Relaxed crystal structures

SrIr2In5 (Immm), relaxed in r2SCAN:
{"group": "Immm", "cell": {"a": 4.274, "b": 7.919, "c": 11.077}, "sites": [["Sr", "2a", 0, 0, 0], ["Ir", "4j", 0.5, 0, 0.2658], ["In", "2d", 0.5, 0, 0.5], ["In", "8l", 0, 0.201, 0.3465]]}

DyIrIn (P-62m), relaxed in r2SCAN:
{"group": "P-62m", "cell": {"a": 7.444, "c": 3.955}, "sites": [["Dy", "3f", 0.4063, 0, 0], ["Ir", "1a", 0, 0, 0], ["Ir", "2d", "1/3", "2/3", 0.5], ["In", "3g", 0.7441, 0, 0.5]]}

Y5Ir2In4 (Pbam), relaxed in r2SCAN:
{"group": "Pbam", "cell": {"a": 8.047, "b": 18.155, "c": 3.638}, "sites": [["Y", "2a", 0, 0, 0], ["Y", "4g", 0.1139, 0.4116, 0], ["Y", "4g", 0.24, 0.2217, 0], ["Ir", "4h", 0.0134, 0.3041, 0.5], ["In", "4h", 0.0724, 0.8504, 0.5], ["In", "4h", 0.2089, 0.5684, 0.5]]}

CaIrIn5 (P4/mmm), relaxed in r2SCAN:
{"group": "P4/mmm", "cell": {"a": 4.665, "c": 7.505}, "sites": [["Ca", "1a", 0, 0, 0], ["Ir", "1b", 0, 0, 0.5], ["In", "1c", 0.5, 0.5, 0], ["In", "4i", 0, 0.5, 0.3018]]}

Hf4Ir2In5 (Pbam), relaxed in r2SCAN:
{"group": "Pbam", "cell": {"a": 7.545, "b": 17.744, "c": 3.395}, "sites": [["In", "2a", 0, 0, 0], ["Hf", "4g", 0.1553, 0.4184, 0], ["Hf", "4g", 0.2914, 0.2233, 0], ["Ir", "4h", 0.0777, 0.3088, 0.5], ["In", "4h", 0.0313, 0.8472, 0.5], ["In", "4h", 0.1818, 0.5672, 0.5]]}
